Relaxed structures: amorphous P2Sr2O7 on 4H-SiC

The learned potential PET-MAD made the insulator by melting and quenching. DFT then relaxed each cell, the stacks only partly.

A periodic stack with two interfaces, and hydrogen caps where the channel is cut (C120H24O75P18Si120Sr18), relaxed in r2SCAN:
375
Lattice="9.2284 5.328 0 -9.2284 5.328 0 0 0 48.4561" pbc="T T T"
Si 4.607 7.957 0.011
Si -0.01 0.021 0.106
Si -1.516 2.678 0.106
Si 3.111 5.319 0.091
Si 6.14 5.315 0.07
Si 1.543 2.636 0.154
C -4.602 4.424 0.515
C -3.068 1.778 0.623
C -1.517 4.435 0.626
C 1.58 4.423 0.63
C 7.684 4.462 0.624
C -6.147 7.07 0.618
C -3.068 7.103 0.578
C -0.009 7.074 0.612
C 3.078 7.096 0.63
C 1.528 9.749 0.568
C -0.003 1.778 0.732
C 4.629 4.414 0.653
Si -3.076 1.78 2.53
Si -4.612 4.438 2.467
Si -1.536 4.448 2.505
Si 1.547 4.442 2.528
Si 4.619 4.427 2.527
Si 7.687 4.439 2.522
Si -6.146 7.093 2.506
Si -3.072 7.101 2.47
Si -0.006 7.095 2.482
Si 3.072 7.106 2.517
Si 1.537 9.761 2.486
Si 0 1.776 2.579
C -1.538 0.888 3.142
C 1.538 0.888 3.142
C -6.152 3.552 3.142
C -3.076 3.552 3.142
C 0 3.552 3.142
C 3.076 3.552 3.142
C 6.152 3.552 3.142
C -4.614 6.216 3.142
C -1.538 6.216 3.142
C 1.538 6.216 3.142
C 4.614 6.216 3.142
C 0 8.88 3.142
Si -1.538 0.888 5.036
Si 1.538 0.888 5.036
Si -6.152 3.552 5.036
Si -3.076 3.552 5.036
Si 0 3.552 5.036
Si 3.076 3.552 5.036
Si 6.152 3.552 5.036
Si -4.614 6.216 5.036
Si -1.538 6.216 5.036
Si 1.538 6.216 5.036
Si 4.614 6.216 5.036
Si 0 8.88 5.036
C -3.076 1.776 5.666
C 0 1.776 5.666
C 3.076 1.776 5.666
C -7.69 4.44 5.666
C -4.614 4.44 5.666
C -1.538 4.44 5.666
C 1.538 4.44 5.666
C 4.614 4.44 5.666
C 7.69 4.44 5.666
C -3.076 7.104 5.666
C 0 7.104 5.666
C 3.076 7.104 5.666
Si -3.076 1.776 7.554
Si 0 1.776 7.554
Si 3.076 1.776 7.554
Si -7.69 4.44 7.554
Si -4.614 4.44 7.554
Si -1.538 4.44 7.554
Si 1.538 4.44 7.554
Si 4.614 4.44 7.554
Si 7.69 4.44 7.554
Si -3.076 7.104 7.554
Si 0 7.104 7.554
Si 3.076 7.104 7.554
C 0 0 8.178
C -4.614 2.664 8.178
C -1.538 2.664 8.178
C 1.538 2.664 8.178
C 4.614 2.664 8.178
C -6.152 5.328 8.178
C -3.076 5.328 8.178
C 0 5.328 8.178
C 3.076 5.328 8.178
C 6.152 5.328 8.178
C -1.538 7.992 8.178
C 1.538 7.992 8.178
Si 0 0 10.071
Si -4.614 2.664 10.071
Si -1.538 2.664 10.071
Si 1.538 2.664 10.071
Si 4.614 2.664 10.071
Si -6.152 5.328 10.071
Si -3.076 5.328 10.071
Si 0 5.328 10.071
Si 3.076 5.328 10.071
Si 6.152 5.328 10.071
Si -1.538 7.992 10.071
Si 1.538 7.992 10.071
C -3.076 1.776 10.702
C 0 1.776 10.702
C 3.076 1.776 10.702
C -7.69 4.44 10.702
C -4.614 4.44 10.702
C -1.538 4.44 10.702
C 1.538 4.44 10.702
C 4.614 4.44 10.702
C 7.69 4.44 10.702
C -3.076 7.104 10.702
C 0 7.104 10.702
C 3.076 7.104 10.702
H -3.076 1.776 11.772
H 0 1.776 11.772
H 3.076 1.776 11.772
H -7.69 4.44 11.772
H -4.614 4.44 11.772
H -1.538 4.44 11.772
H 1.538 4.44 11.772
H 4.614 4.44 11.772
H 7.69 4.44 11.772
H -3.076 7.104 11.772
H 0 7.104 11.772
H 3.076 7.104 11.772
H -3.076 1.776 15.632
H 0 1.776 15.632
H 3.076 1.776 15.632
H -7.69 4.44 15.632
H -4.614 4.44 15.632
H -1.538 4.44 15.632
H 1.538 4.44 15.632
H 4.614 4.44 15.632
H 7.69 4.44 15.632
H -3.076 7.104 15.632
H 0 7.104 15.632
H 3.076 7.104 15.632
C -3.076 1.776 16.702
C 0 1.776 16.702
C 3.076 1.776 16.702
C -7.69 4.44 16.702
C -4.614 4.44 16.702
C -1.538 4.44 16.702
C 1.538 4.44 16.702
C 4.614 4.44 16.702
C 7.69 4.44 16.702
C -3.076 7.104 16.702
C 0 7.104 16.702
C 3.076 7.104 16.702
Si 0 0 17.333
Si -4.614 2.664 17.333
Si -1.538 2.664 17.333
Si 1.538 2.664 17.333
Si 4.614 2.664 17.333
Si -6.152 5.328 17.333
Si -3.076 5.328 17.333
Si 0 5.328 17.333
Si 3.076 5.328 17.333
Si 6.152 5.328 17.333
Si -1.538 7.992 17.333
Si 1.538 7.992 17.333
C 0 0 19.227
C -4.614 2.664 19.227
C -1.538 2.664 19.227
C 1.538 2.664 19.227
C 4.614 2.664 19.227
C -6.152 5.328 19.227
C -3.076 5.328 19.227
C 0 5.328 19.227
C 3.076 5.328 19.227
C 6.152 5.328 19.227
C -1.538 7.992 19.227
C 1.538 7.992 19.227
Si -3.076 1.776 19.85
Si 0 1.776 19.85
Si 3.076 1.776 19.85
Si -7.69 4.44 19.85
Si -4.614 4.44 19.85
Si -1.538 4.44 19.85
Si 1.538 4.44 19.85
Si 4.614 4.44 19.85
Si 7.69 4.44 19.85
Si -3.076 7.104 19.85
Si 0 7.104 19.85
Si 3.076 7.104 19.85
C -3.076 1.776 21.738
C 0 1.776 21.738
C 3.076 1.776 21.738
C -7.69 4.44 21.738
C -4.614 4.44 21.738
C -1.538 4.44 21.738
C 1.538 4.44 21.738
C 4.614 4.44 21.738
C 7.69 4.44 21.738
C -3.076 7.104 21.738
C 0 7.104 21.738
C 3.076 7.104 21.738
Si -1.538 0.888 22.369
Si 1.538 0.888 22.369
Si -6.152 3.552 22.369
Si -3.076 3.552 22.369
Si 0 3.552 22.369
Si 3.076 3.552 22.369
Si 6.152 3.552 22.369
Si -4.614 6.216 22.369
Si -1.538 6.216 22.369
Si 1.538 6.216 22.369
Si 4.614 6.216 22.369
Si 0 8.88 22.369
C -1.538 0.888 24.262
C 1.538 0.888 24.262
C -6.152 3.552 24.262
C -3.076 3.552 24.262
C 0 3.552 24.262
C 3.076 3.552 24.262
C 6.152 3.552 24.262
C -4.614 6.216 24.262
C -1.538 6.216 24.262
C 1.538 6.216 24.262
C 4.614 6.216 24.262
C 0 8.88 24.262
Si -7.689 4.445 24.839
Si -0.012 1.79 24.923
Si 3.078 1.783 24.9
Si -4.616 4.439 24.889
Si -1.532 4.439 24.936
Si 1.537 4.438 24.934
Si 4.604 4.442 24.866
Si -3.073 7.105 24.86
Si -0.004 7.1 24.905
Si 3.076 7.107 24.901
Si 6.148 7.105 24.885
Si -1.532 9.77 24.862
C -7.692 4.476 26.695
C 4.597 4.456 26.722
C 7.709 4.461 26.747
C -3.073 7.131 26.707
C 3.08 1.792 26.824
C -4.624 4.444 26.776
C 1.538 4.449 26.812
C -0.011 7.126 26.838
C 3.07 7.135 26.812
C 6.126 7.101 26.796
C -0.044 1.807 26.862
C -1.544 4.456 26.853
Si 0.014 0.021 27.334
Si 4.636 2.693 27.306
Si -6.152 5.338 27.325
Si 6.133 5.308 27.289
Si -1.571 8.011 27.346
Si 1.533 8.044 27.303
Si -4.617 2.685 27.412
Si -3.097 5.382 27.44
Si -1.621 2.691 27.47
Si 1.532 2.695 27.535
Si 0.026 5.335 27.545
Si 3.071 5.334 27.489
O 6.179 5.043 28.945
O 4.881 2.857 28.982
O -8.965 5.176 29.026
O -6.402 5.2 29.024
O -3.259 5.537 28.985
O -1.827 8.209 29.019
O 1.55 8.368 28.999
O 1.506 2.579 29.111
O -4.472 2.733 29.089
O 0.122 5.414 29.141
O 3.182 5.415 29.06
O -1.944 2.657 29.177
P 6.131 3.627 29.573
P -7.684 4.51 29.621
P -3.285 2.654 30.151
Sr 1.867 6.506 30.606
Sr 0.033 3.488 30.668
Sr -4.265 6.258 30.915
O 5.857 6.721 30.938
O 6.011 3.594 31.038
O -3.266 3.869 31.049
O -7.626 4.433 31.091
O -2.136 6.472 32.217
O 0.69 5.136 32.348
O -1.052 2.542 32.649
Sr 6.225 5.278 32.939
O 1.622 7.324 33.021
O -1.137 8.712 33.029
P -1.646 7.344 33.34
O 1.208 1.61 33.441
O -4.7 6.266 33.394
Sr -2.558 4.323 33.526
P 0.955 6.054 33.544
P -0.252 1.814 33.721
O 4.543 3.52 33.743
Sr 1.118 9.683 33.679
O 8.303 5.841 34.117
O -0.533 6.496 34.12
P -4.414 7.454 34.296
O -3.717 2.353 34.352
O -2.756 7.434 34.478
O 1.61 5.409 34.708
O -0.443 2.872 34.983
P 5.152 7.201 35.719
O -4.986 7.347 35.7
O -2.855 4.806 35.906
O 5.402 5.72 35.902
Sr 3.244 4.391 36.009
O 1.944 9.343 35.988
O 3.669 7.493 36.059
P -0.054 2.606 36.512
O 1.377 2.963 36.778
O -0.435 1.227 36.919
O -3.194 2.536 36.913
P 2.615 8.425 37.009
P -2.551 4.04 37.131
O -0.976 3.695 37.228
Sr -6.425 6.208 37.376
O 1.778 7.361 37.656
O -5.754 3.912 37.945
Sr 6.799 5.577 38.014
O -2.911 4.524 38.481
O 3.822 4.911 38.471
O 4.081 2.451 39.041
O -0.433 9.894 39.061
P 4.273 3.889 39.533
O 1.407 0.952 39.622
Sr 1.92 6.262 39.822
P -0.008 0.469 39.854
O -1.113 1.503 39.906
O 5.761 4.228 39.902
O -0.312 6.153 40.573
Sr -2.111 4.703 40.734
Sr -1.34 8.215 40.754
O 3.458 4.096 40.855
Sr -5.837 6.574 41.141
O -3.382 6.819 41.433
O 2.151 9.115 41.442
O -0.007 10.472 41.395
O -4.6 4.244 41.643
O 3.722 7.178 41.624
P -5.634 3.268 42.169
Sr 5.127 5.256 42.316
P 1.084 9.883 42.375
P -3.384 7.279 42.916
O -2.716 8.654 42.961
O -7.406 5.671 43.051
O 0.349 8.872 43.202
O -4.863 7.377 43.423
O -5.827 3.375 43.667
O -2.659 6.197 43.73
O 4.578 5.883 44.74
O 0.142 1.879 44.824
Sr -4.452 5.099 45.083
Sr 2.973 3.249 45.229
Sr -0.924 6.543 45.422
Sr 1.321 9.569 45.366
P 4.63 6.108 46.216
P -0.024 1.856 46.285
O -6.207 5.315 46.717
O -2.87 5.319 46.749
O 4.62 7.598 46.731
O 4.456 2.666 46.785
O 0.184 5.112 46.815
O 3.362 5.392 46.832
O 5.905 5.463 46.839
O 1.526 7.827 46.782
O -1.441 8.242 46.814
O -0.05 0.374 46.862
O -1.294 2.528 46.867
O 1.277 2.507 46.92
Si -6.161 5.314 48.338
Si -3.017 5.337 48.347
Si 0.039 5.293 48.385
Si 1.504 7.931 48.371
Si -4.613 7.96 48.376
Si -1.522 8.012 48.382

A periodic stack with two interfaces, and hydrogen caps where the channel is cut (C120H24O75P18Si120Sr18), relaxed in r2SCAN:
375
Lattice="9.2284 5.328 0 -9.2284 5.328 0 0 0 47.3129" pbc="T T T"
Si 1.557 2.652 0.05
Si 4.601 2.665 0.106
Si -6.134 5.355 0.065
Si -1.517 8.002 0.102
Si 1.518 7.985 0.097
Si -0.009 10.639 0.113
C 6.134 7.095 0.547
C -0.006 1.775 0.579
C -7.672 4.448 0.649
C -4.622 4.431 0.606
C -1.54 4.449 0.606
C 1.542 4.43 0.584
C 4.609 4.443 0.608
C -3.069 7.137 0.641
C 3.064 7.088 0.567
C 7.689 4.446 0.679
C -6.152 7.1 0.719
C 0.001 7.093 0.676
Si -0.005 1.78 2.502
Si -7.683 4.441 2.54
Si -4.612 4.433 2.501
Si -1.538 4.439 2.481
Si 1.54 4.438 2.484
Si 4.613 4.445 2.494
Si 7.683 4.443 2.536
Si -3.07 7.111 2.524
Si -0.001 7.094 2.535
Si 3.075 7.094 2.49
Si 6.147 7.104 2.465
Si 3.076 1.777 2.561
C -1.538 0.888 3.142
C 1.538 0.888 3.142
C -6.152 3.552 3.142
C -3.076 3.552 3.142
C 0 3.552 3.142
C 3.076 3.552 3.142
C 6.152 3.552 3.142
C -4.614 6.216 3.142
C -1.538 6.216 3.142
C 1.538 6.216 3.142
C 4.614 6.216 3.142
C 0 8.88 3.142
Si -1.538 0.888 5.036
Si 1.538 0.888 5.036
Si -6.152 3.552 5.036
Si -3.076 3.552 5.036
Si 0 3.552 5.036
Si 3.076 3.552 5.036
Si 6.152 3.552 5.036
Si -4.614 6.216 5.036
Si -1.538 6.216 5.036
Si 1.538 6.216 5.036
Si 4.614 6.216 5.036
Si 0 8.88 5.036
C -3.076 1.776 5.666
C 0 1.776 5.666
C 3.076 1.776 5.666
C -7.69 4.44 5.666
C -4.614 4.44 5.666
C -1.538 4.44 5.666
C 1.538 4.44 5.666
C 4.614 4.44 5.666
C 7.69 4.44 5.666
C -3.076 7.104 5.666
C 0 7.104 5.666
C 3.076 7.104 5.666
Si -3.076 1.776 7.554
Si 0 1.776 7.554
Si 3.076 1.776 7.554
Si -7.69 4.44 7.554
Si -4.614 4.44 7.554
Si -1.538 4.44 7.554
Si 1.538 4.44 7.554
Si 4.614 4.44 7.554
Si 7.69 4.44 7.554
Si -3.076 7.104 7.554
Si 0 7.104 7.554
Si 3.076 7.104 7.554
C 0 0 8.178
C -4.614 2.664 8.178
C -1.538 2.664 8.178
C 1.538 2.664 8.178
C 4.614 2.664 8.178
C -6.152 5.328 8.178
C -3.076 5.328 8.178
C 0 5.328 8.178
C 3.076 5.328 8.178
C 6.152 5.328 8.178
C -1.538 7.992 8.178
C 1.538 7.992 8.178
Si 0 0 10.071
Si -4.614 2.664 10.071
Si -1.538 2.664 10.071
Si 1.538 2.664 10.071
Si 4.614 2.664 10.071
Si -6.152 5.328 10.071
Si -3.076 5.328 10.071
Si 0 5.328 10.071
Si 3.076 5.328 10.071
Si 6.152 5.328 10.071
Si -1.538 7.992 10.071
Si 1.538 7.992 10.071
C -3.076 1.776 10.702
C 0 1.776 10.702
C 3.076 1.776 10.702
C -7.69 4.44 10.702
C -4.614 4.44 10.702
C -1.538 4.44 10.702
C 1.538 4.44 10.702
C 4.614 4.44 10.702
C 7.69 4.44 10.702
C -3.076 7.104 10.702
C 0 7.104 10.702
C 3.076 7.104 10.702
H -3.076 1.776 11.772
H 0 1.776 11.772
H 3.076 1.776 11.772
H -7.69 4.44 11.772
H -4.614 4.44 11.772
H -1.538 4.44 11.772
H 1.538 4.44 11.772
H 4.614 4.44 11.772
H 7.69 4.44 11.772
H -3.076 7.104 11.772
H 0 7.104 11.772
H 3.076 7.104 11.772
H -3.076 1.776 15.632
H 0 1.776 15.632
H 3.076 1.776 15.632
H -7.69 4.44 15.632
H -4.614 4.44 15.632
H -1.538 4.44 15.632
H 1.538 4.44 15.632
H 4.614 4.44 15.632
H 7.69 4.44 15.632
H -3.076 7.104 15.632
H 0 7.104 15.632
H 3.076 7.104 15.632
C -3.076 1.776 16.702
C 0 1.776 16.702
C 3.076 1.776 16.702
C -7.69 4.44 16.702
C -4.614 4.44 16.702
C -1.538 4.44 16.702
C 1.538 4.44 16.702
C 4.614 4.44 16.702
C 7.69 4.44 16.702
C -3.076 7.104 16.702
C 0 7.104 16.702
C 3.076 7.104 16.702
Si 0 0 17.333
Si -4.614 2.664 17.333
Si -1.538 2.664 17.333
Si 1.538 2.664 17.333
Si 4.614 2.664 17.333
Si -6.152 5.328 17.333
Si -3.076 5.328 17.333
Si 0 5.328 17.333
Si 3.076 5.328 17.333
Si 6.152 5.328 17.333
Si -1.538 7.992 17.333
Si 1.538 7.992 17.333
C 0 0 19.227
C -4.614 2.664 19.227
C -1.538 2.664 19.227
C 1.538 2.664 19.227
C 4.614 2.664 19.227
C -6.152 5.328 19.227
C -3.076 5.328 19.227
C 0 5.328 19.227
C 3.076 5.328 19.227
C 6.152 5.328 19.227
C -1.538 7.992 19.227
C 1.538 7.992 19.227
Si -3.076 1.776 19.85
Si 0 1.776 19.85
Si 3.076 1.776 19.85
Si -7.69 4.44 19.85
Si -4.614 4.44 19.85
Si -1.538 4.44 19.85
Si 1.538 4.44 19.85
Si 4.614 4.44 19.85
Si 7.69 4.44 19.85
Si -3.076 7.104 19.85
Si 0 7.104 19.85
Si 3.076 7.104 19.85
C -3.076 1.776 21.738
C 0 1.776 21.738
C 3.076 1.776 21.738
C -7.69 4.44 21.738
C -4.614 4.44 21.738
C -1.538 4.44 21.738
C 1.538 4.44 21.738
C 4.614 4.44 21.738
C 7.69 4.44 21.738
C -3.076 7.104 21.738
C 0 7.104 21.738
C 3.076 7.104 21.738
Si -1.538 0.888 22.369
Si 1.538 0.888 22.369
Si -6.152 3.552 22.369
Si -3.076 3.552 22.369
Si 0 3.552 22.369
Si 3.076 3.552 22.369
Si 6.152 3.552 22.369
Si -4.614 6.216 22.369
Si -1.538 6.216 22.369
Si 1.538 6.216 22.369
Si 4.614 6.216 22.369
Si 0 8.88 22.369
C -1.538 0.888 24.262
C 1.538 0.888 24.262
C -6.152 3.552 24.262
C -3.076 3.552 24.262
C 0 3.552 24.262
C 3.076 3.552 24.262
C 6.152 3.552 24.262
C -4.614 6.216 24.262
C -1.538 6.216 24.262
C 1.538 6.216 24.262
C 4.614 6.216 24.262
C 0 8.88 24.262
Si -1.539 4.44 24.847
Si -6.153 7.102 24.847
Si -1.533 9.766 24.841
Si -3.078 1.777 24.879
Si 0.003 1.773 24.891
Si -4.615 4.436 24.902
Si 1.538 4.442 24.908
Si 4.611 4.444 24.903
Si -3.075 7.1 24.889
Si 0.001 7.101 24.913
Si 3.073 7.104 24.926
Si 1.54 9.765 24.894
C -1.535 4.436 26.692
C -6.149 7.1 26.695
C -1.53 9.765 26.686
C -3.068 1.778 26.755
C 0.007 1.771 26.832
C -7.689 4.446 26.788
C -4.612 4.44 26.811
C 1.537 4.433 26.84
C 4.615 4.443 26.843
C -3.074 7.098 26.822
C -0.012 7.095 26.835
C 3.068 7.103 26.808
Si -1.552 2.684 27.328
Si -6.154 5.332 27.344
Si 6.187 5.345 27.316
Si 1.577 2.64 27.382
Si -3.051 5.296 27.366
Si -0.029 5.309 27.392
Si -4.637 7.969 27.351
Si -1.538 8.025 27.364
Si -0.009 10.624 27.355
Si 3.065 5.362 27.485
Si 1.544 7.998 27.527
Si 4.611 7.971 27.492
O 1.841 2.441 29.042
O -4.49 2.607 29.048
O -1.549 2.938 28.989
O -2.766 5.184 29.02
O 6.496 5.327 28.967
O -6.179 5.592 29.016
O -4.854 7.755 29.009
O -1.663 8.367 29.021
O -0.256 10.49 29.032
O -0.279 5.112 29.052
O 2.974 5.307 29.095
O 1.452 8.12 29.08
P 7.667 4.494 29.628
P -1.545 4.389 29.661
P -6.122 7.044 29.652
P 3.199 5.302 30.694
O 4.646 4.855 30.893
O -1.629 4.236 31.108
O 7.578 4.526 31.089
O -5.997 6.989 31.108
Sr 5.592 7.302 31.087
O 3.105 6.731 31.229
Sr 2.012 8.878 31.236
O 2.15 4.423 31.302
O -4.788 4.077 31.667
Sr -3.871 8.224 32.146
O 0.238 7.545 32.438
P -4.572 4.704 33.023
O -3.515 5.79 33.076
Sr 1.553 5.571 33.389
O -5.833 5.114 33.725
O -1.879 8.329 33.716
P -0.325 8.269 33.661
O 0.212 9.705 33.771
O -3.907 3.399 33.91
O 4.186 4.139 33.883
O 3.073 7.586 33.967
O 5.161 6.344 34.689
P 4.371 7.725 34.723
O 0.126 7.466 34.929
O -0.325 4.716 35.036
Sr -2.256 6.293 35.069
P 4.349 4.886 35.184
O -1.156 2.311 35.336
Sr -7.205 4.159 35.413
Sr 7.679 5.303 35.434
O 3.018 5.343 35.736
P -0.728 3.577 35.999
O 5.37 4.331 36.146
O 4.188 8.207 36.14
O -2.125 4.165 36.669
O -8.608 5.507 36.806
O 0.321 3.495 37.084
Sr 1.039 6.052 37.073
O -3.262 6.273 37.319
O -1.194 9.334 37.566
O 1.239 8.541 37.663
P 0.263 9.733 37.866
P -2.458 5.132 37.958
O -1.112 5.649 38.433
Sr -3.378 8.569 38.625
Sr 4.289 7.582 38.686
Sr 1.253 2.102 38.83
O -3.28 4.299 38.923
O 2.347 5.823 39.123
O 3.227 3.44 39.213
O -8.76 5.08 39.219
O 4.779 5.359 39.45
P 3.362 4.84 39.862
O -0.108 3.366 40.289
O -1.334 8.073 40.404
Sr 0.162 5.877 40.584
O -3.694 7.344 40.798
O 3.969 8.054 41.008
Sr -3.901 4.907 41.374
O 3.101 4.875 41.36
P -2.373 7.715 41.504
Sr 0.073 9.849 41.48
O 1.503 7.606 41.649
P -0.429 3.059 41.767
O -6.662 4.563 41.861
P 2.778 8.398 41.887
O -0.026 1.612 42.124
O -1.93 3.218 42.074
O -1.872 6.421 42.214
O -2.52 8.932 42.431
O 0.298 4.16 42.606
O 3.1 7.921 43.441
O -4.066 3.957 43.595
O 5.243 6.72 43.635
O 3.233 1.936 43.651
O 0.008 8.936 43.704
Sr 4.736 4.208 43.758
Sr 1.588 5.847 43.876
Sr -1.615 1.026 44.015
P 4.589 7.998 44.071
Sr -1.747 4.755 44.161
P -6.134 7.093 45.103
P 0.002 8.881 45.167
O -1.53 2.7 45.617
O 6.242 5.093 45.634
O 3.129 5.253 45.57
O 4.367 8.028 45.612
O 1.799 2.458 45.692
O 0.061 5.441 45.651
O -3.182 5.547 45.727
O -6.176 5.64 45.696
O -1.238 8.143 45.74
O 1.279 8.158 45.722
O 0.007 10.357 45.735
O 4.329 2.53 45.757
Si -1.56 2.693 47.218
Si -0.001 5.327 47.244
Si 3.083 5.295 47.176
Si 6.153 5.287 47.215
Si -3.079 5.36 47.272
Si 4.593 7.993 47.27
